Hexagonal SrAgSn from first principles

SrAgSn was modelled from BaAgSn (P63/mmc; itself a constructed crystal) by replacing Ba by Sr.

Method
The geometry is from PBEsol (420 eV cutoff) under symmetry constraints. Values from the hybrid HSE06 follow a separate relaxation.

Computing times, on virtual CPUs of a shared Intel Xeon server
Method | k-points | One run
PBEsol | 9×9×4 | 50 s on 1 CPU
r2SCAN+SOC | 9×9×4 | 2.6 min on 1 CPU
HSE06 | 7×7×3 | 67 s on 4 CPUs
One run is the wall time to compute the 6-atom cell from scratch, at fixed geometry with those k-points, plus any analysis of its bands, orbitals and charges, which differs between methods.

The cell's proportions changed by 29% as it relaxed. A machine-learned potential finds that this structure, once disturbed, distorts and gains at least 37 meV per atom. PBEsol: This metal's shear constants change too much with the k-mesh or smearing to give. The plasma energy is the unscreened one, from the bands' slopes on the Fermi surface, which was sampled on a fine grid of its own, and not on the k-mesh. It is not the plasmon's energy, which is shifted by transitions between bands. Among metals that have been measured, Drude fits to optical data mostly come within 10% of such values for simple and noble metals. They are up to about 40% lower for transition metals and their compounds, and lower still for strongly correlated ones. The mean over directions is a root mean square, and can be far from the value in any one direction: here the values in the basal plane and along c differ by a factor of up to 1.6. The product ρλ of resistivity and mean free path follows from the Fermi surface alone, which was sampled on a fine grid of its own, and not on the k-mesh. It assumes one mean free path λ for all electrons, and gives neither ρ nor λ by itself. The smaller it is, the less resistivity a thin film's or wire's surfaces add. As a guide to real films it is rough: among metals that have been measured, fits to resistivity against thickness match it for some, and are larger for most, at times tenfold. The mean over directions is a harmonic one, and can be far from the value in any one direction: here the values in the basal plane and along c differ by a factor of up to 2.5. HSE06 tends to make a metal's bands too wide and its moments too large, so a GGA is often nearer to measurement.

Structure
data_SrAgSn
_symmetry_space_group_name_H-M 'P63/mmc'
_symmetry_Int_Tables_number 194
_cell_length_a 4.859
_cell_length_b 4.859
_cell_length_c 7.801
_cell_angle_alpha 90
_cell_angle_beta 90
_cell_angle_gamma 120
loop_
_atom_site_label
_atom_site_fract_x
_atom_site_fract_y
_atom_site_fract_z
Ag1 0.3333 0.6667 0.25
Sn1 0.6667 0.3333 0.25
Sr1 0 0 0

Properties
Method | Formation energy (eV/atom) | Volume per atom (Å³) | Drude plasma energy (mean over directions), in eV | Resistivity times mean free path, ρλ (mean over directions), in 10⁻¹⁶ Ω m²
PBEsol | −0.496 | 26.58 | 4.39 | 15.6
HSE06 | −0.481 | 27.87 | n/a | n/a

It has no band gap in PBEsol. It has none in HSE06 either.

Stability
At 0 K, PBEsol finds no imaginary vibration at the zone centre, though the machine-learned potential MACE-MPA-0 finds it unstable, with imaginary vibration in a supercell of 48 atoms (down to 35i cm⁻¹).